Relaxed structures: Pm-3m Na3OCl(100) on F-43m AlSb(100)

2 cells of Na3OCl(100) on 2 of AlSb(100), with [01-1] along [001]; the film is strained by −1.7% and −1.7% in the plane and +0.9% along its normal. The learned potential PET-MAD placed the film on the substrate, for up to three pairs of terminations. DFT then relaxed up to 6 Å on each side of the interface, with the rest of the substrate held and the rest of the film rigid, and the same atoms of each slab alone.

The interface (16 Al, 10 Cl, 30 Na, 10 O and 16 Sb atoms), relaxed in r2SCAN+rVV10:
82
Lattice="4.3594 4.3594 0 -4.3594 4.3594 0 0 0 57.6" pbc="T T F"
Sb -1.899 4.371 6.725
Sb 1.915 4.372 6.72
Al 0.007 0.039 7.458
Al -2.176 2.189 8.306
Al -2.163 6.553 8.305
Sb 0.01 2.143 9.897
Sb 0.01 6.577 9.903
Al 0 0 11.436
Al 0 4.359 11.436
Sb -2.18 4.359 12.977
Sb 2.18 4.359 12.977
Al -2.18 2.18 14.518
Al 2.18 2.18 14.518
Sb 0 2.18 16.06
Sb 0 6.539 16.06
Al 0 0 17.601
Al 0 4.359 17.601
Sb -2.18 4.359 19.142
Sb 2.18 4.359 19.142
Al -2.18 2.18 20.683
Al 2.18 2.18 20.683
Sb 0 2.18 22.225
Sb 0 6.539 22.225
Al 0 0 23.766
Al 0 4.359 23.766
Sb -2.198 4.358 25.312
Sb 2.202 4.358 25.282
Al 2.204 2.208 26.836
Al 2.203 6.508 26.836
Sb 0.02 2.314 28.436
Sb 0.021 6.401 28.436
Na -2.541 4.357 28.927
Na 2.727 4.357 29.24
Al -0.038 4.356 30.301
O -1.606 4.356 31.005
O 1.49 4.356 31.088
Na 1.859 2.076 31.23
Na 1.858 6.637 31.229
Na -1.838 4.356 33.283
Na 2.278 4.356 33.251
Cl 0.022 2.053 33.355
Cl 0.021 6.66 33.354
Na -2.072 2.176 35.507
Na -4.25 4.354 35.507
O -2.071 4.356 35.507
Na 0.109 4.354 35.507
O 2.289 4.356 35.507
Na -2.072 6.536 35.507
Cl 0.108 2.175 37.743
Na -2.071 4.355 37.742
Na 2.289 4.355 37.742
Cl 0.108 6.535 37.743
Na -2.072 2.176 39.977
Na -4.25 4.354 39.978
O -2.071 4.356 39.978
Na 0.109 4.354 39.978
O 2.289 4.356 39.978
Na -2.072 6.536 39.977
Cl 0.108 2.175 42.213
Na -2.071 4.355 42.213
Na 2.289 4.355 42.213
Cl 0.108 6.535 42.213
Na -2.072 2.176 44.448
Na -4.25 4.354 44.448
O -2.071 4.356 44.448
Na 0.109 4.354 44.448
O 2.289 4.356 44.448
Na -2.072 6.536 44.448
Cl 0.101 2.185 46.675
Na -2.074 4.349 46.675
Na 2.285 4.349 46.675
Cl 0.101 6.544 46.675
Na -2.061 2.176 48.896
Na -4.248 4.347 48.893
Na 0.111 4.347 48.893
O -2.068 4.356 48.908
O 2.291 4.356 48.908
Na -2.061 6.536 48.896
Cl 0.097 2.182 51.01
Cl 0.097 6.541 51.01
Na -2.068 4.356 51.1
Na 2.291 4.356 51.1

The strained slab of Pm-3m Na3OCl(100) alone (10 Cl, 30 Na and 10 O atoms), relaxed in r2SCAN+rVV10:
50
Lattice="4.3594 4.3594 0 -4.3594 4.3594 0 0 0 33.6" pbc="T T F"
Na -0.017 4.035 6.748
Na -1.885 6.528 6.729
Na 1.853 6.528 6.749
Na -0.019 0.293 6.781
O -2.196 4.35 6.809
O 2.159 4.346 6.811
Cl -0.045 2.164 9.039
Na -2.2 4.347 9.042
Na 2.154 4.345 9.044
Cl -0.015 6.55 9.025
Na 2.155 2.171 11.278
Na -0.023 4.349 11.278
Na 4.336 4.349 11.278
O -2.203 4.351 11.278
O 2.156 4.351 11.278
Na 2.155 6.53 11.278
Cl -0.024 2.17 13.514
Na -2.203 4.35 13.513
Na 2.156 4.35 13.513
Cl -0.024 6.529 13.514
Na 2.155 2.171 15.748
Na -0.023 4.349 15.749
Na 4.336 4.349 15.749
O -2.203 4.351 15.748
O 2.156 4.351 15.748
Na 2.155 6.53 15.748
Cl -0.024 2.17 17.984
Na -2.203 4.35 17.984
Na 2.156 4.35 17.984
Cl -0.024 6.529 17.984
Na 2.155 2.171 20.219
Na -0.023 4.349 20.219
Na 4.336 4.349 20.219
O -2.203 4.351 20.219
O 2.156 4.351 20.219
Na 2.155 6.53 20.219
Cl -0.031 2.18 22.446
Na -2.206 4.344 22.446
Na 2.153 4.344 22.446
Cl -0.031 6.539 22.446
Na 2.166 2.171 24.667
Na -0.021 4.342 24.664
Na 4.338 4.342 24.664
O -2.201 4.351 24.678
O 2.159 4.351 24.678
Na 2.166 6.53 24.667
Cl -0.035 2.177 26.781
Cl -0.035 6.536 26.781
Na -2.201 4.35 26.871
Na 2.159 4.35 26.871
